Relaxed crystal structures

HgCl2 (Pnma), relaxed in r2SCAN+D4:
{"group": "Pnma", "cell": {"a": 12.738, "b": 5.93, "c": 4.317}, "sites": [["Hg", "4c", 0.1263, 0.25, 0.0506], ["Cl", "4c", 0.2678, 0.25, 0.3834], ["Cl", "4c", 0.4867, 0.25, 0.7883]]}

HgI2 (Pa-3), relaxed in r2SCAN+D4:
{"group": "Pa-3", "cell": {"a": 8.115}, "sites": [["Hg", "4a", 0, 0, 0], ["I", "8c", 0.1855, 0.1855, 0.1855]]}

HgI2 (Pnma), relaxed in r2SCAN+D4:
{"group": "Pnma", "cell": {"a": 15.368, "b": 7.204, "c": 4.43}, "sites": [["Hg", "4c", 0.1656, 0.25, 0.0801], ["I", "4c", 0.3103, 0.25, 0.4004], ["I", "4c", 0.5355, 0.25, 0.806]]}

HgI2 (Cmce), relaxed in r2SCAN+D4:
{"group": "Cmce", "cell": {"a": 5.049, "b": 7.167, "c": 14.063}, "sites": [["Hg", "4a", 0, 0, 0], ["I", "8f", 0, 0.2721, 0.1276]]}

HgBr2 (Pnma), relaxed in r2SCAN+D4:
{"group": "Pnma", "cell": {"a": 14.302, "b": 6.544, "c": 4.148}, "sites": [["Hg", "4c", 0.161, 0.25, 0.0908], ["Br", "4c", 0.3042, 0.25, 0.4232], ["Br", "4c", 0.5329, 0.25, 0.8015]]}

HgBr2 (Pbca), relaxed in r2SCAN+D4:
{"group": "Pbca", "cell": {"a": 8.088, "b": 7.315, "c": 6.657}, "sites": [["Hg", "4a", 0, 0, 0], ["Br", "8c", 0.3595, 0.3758, 0.2965]]}

HgI2 (Cmc21), relaxed in rev-vdW-DF2:
{"group": "Cmc2_1", "cell": {"a": 4.599, "b": 7.544, "c": 13.65}, "sites": [["Hg", "4a", 0, 0.3501, 0], ["I", "4a", 0, 0.0935, 0.1364], ["I", "4a", 0, 0.3935, 0.3639]]}

HgI2 (P42/mnm), relaxed in r2SCAN+D4:
{"group": "P4_2/mnm", "cell": {"a": 6.333, "c": 6.268}, "sites": [["Hg", "2a", 0, 0, 0], ["I", "4f", 0.2928, 0.2928, 0]]}

HgBr2 (C2/m), relaxed in r2SCAN+D4:
{"group": "C2/m", "cell": {"a": 6.832, "b": 4.573, "c": 6.413, "beta": 99.45}, "sites": [["Hg", "2a", 0, 0, 0], ["Br", "4i", 0.3153, 0, 0.2574]]}

HgI2 (Pmn21), relaxed in r2SCAN+D4:
{"group": "Pmn2_1", "cell": {"a": 7.091, "b": 7.875, "c": 4.387}, "sites": [["Hg", "2a", 0, 0.1663, 0], ["I", "2a", 0, 0.4166, 0.402], ["I", "2a", 0, 0.8842, 0.6691]]}
